Relaxed point defects in NbMg2Na3O6 (C2/m)

Each is one defect in a periodic cell, named by the atoms that it adds and removes. Nearby atoms may have rearranged, and its site needn't be the most stable one. Unless it was free, the lattice is the bulk crystal's, which may come from another functional.

One Nb vacancy (Mg16Na24Nb7O48, net moment 5 μB), relaxed in r2SCAN:
95
Lattice="-10.6241 0 0.001 1.7697 9.1993 -5.3611 0 -18.3985 0" pbc="T T T"
Mg -6.207 -7.677 -5.358
Nb -0.881 -4.606 -5.36
Nb -0.881 4.606 -5.36
Mg -6.207 7.677 -5.358
Mg -0.887 -1.533 -5.348
Mg -0.887 1.533 -5.348
O -2.696 -10.66 -4.265
O -5.21 -9.199 -4.26
O -2.696 -7.739 -4.265
O -5.36 -6.064 -4.258
O -0.053 -6.047 -4.258
O -7.882 -4.605 -4.264
O -2.576 -4.61 -4.279
O -5.353 -3.139 -4.27
O -0.043 -3.14 -4.272
O -8.009 -1.461 -4.269
O -2.699 -1.462 -4.267
O -5.225 0 -4.276
O 0.088 0 -4.265
O -8.009 1.461 -4.269
O -2.699 1.462 -4.267
O -5.353 3.139 -4.27
O -0.043 3.14 -4.272
O -7.882 4.605 -4.264
O -2.576 4.61 -4.279
O -0.053 6.047 -4.258
O -5.36 6.064 -4.258
O -7.915 -10.827 -4.208
O -0.112 -9.199 -4.2
O -7.915 -7.571 -4.208
Na -1.769 -12.205 -2.678
Na -4.439 -10.783 -2.679
Na 0.894 -10.748 -2.73
Na -7.113 -9.199 -2.73
Na 0.894 -7.651 -2.73
Na -4.439 -7.616 -2.679
Na -1.769 -6.194 -2.678
Na -4.427 -4.6 -2.68
Na 0.885 -4.6 -2.681
Na -1.804 -3.069 -2.735
Na -7.086 -3.005 -2.683
Na -4.416 -1.583 -2.681
Na -7.003 0 -2.744
Na -4.416 1.583 -2.681
Na -7.086 3.005 -2.683
Na -1.804 3.069 -2.735
Na -4.427 4.6 -2.68
Na 0.885 4.6 -2.681
Na -7.05 -12.268 -2.625
Na -1.851 -9.199 -2.616
Na -7.05 -6.13 -2.625
Na -9.748 -1.549 -2.63
Na -1.741 0 -2.63
Na -9.748 1.549 -2.63
O -0.939 -1.628 -1.152
O -8.742 0 -1.16
O -0.939 1.628 -1.152
O -3.494 -15.264 -1.102
O -8.802 -15.246 -1.102
O -6.279 -13.809 -1.081
O -0.973 -13.804 -1.096
O -8.811 -12.34 -1.088
O -3.501 -12.338 -1.09
O -6.155 -10.661 -1.094
O -0.845 -10.66 -1.091
O -8.942 -9.199 -1.095
O -3.629 -9.199 -1.084
O -6.155 -7.737 -1.094
O -0.845 -7.739 -1.091
O -8.811 -6.059 -1.088
O -3.501 -6.061 -1.09
O -6.279 -4.589 -1.081
O -0.973 -4.594 -1.096
O -8.802 -3.152 -1.102
O -3.494 -3.135 -1.102
O -6.158 -1.46 -1.095
O -3.645 0 -1.1
O -6.158 1.46 -1.095
Mg -2.647 -16.876 -0.002
Mg -5.312 -15.333 0
Mg 0 -15.344 0
Nb -7.973 -13.805 0
Mg -5.312 -12.271 0
Mg 0 -12.264 0
Mg -7.967 -10.732 -0.012
Nb -5.312 -9.199 0
Nb 0 -9.199 0
Mg -7.967 -7.666 -0.012
Mg -5.312 -6.128 0
Mg 0 -6.135 0
Nb -7.973 -4.593 0
Mg -5.312 -3.066 0
Mg 0 -3.054 0
Mg -2.647 -1.523 -0.002
Nb -5.312 0 0
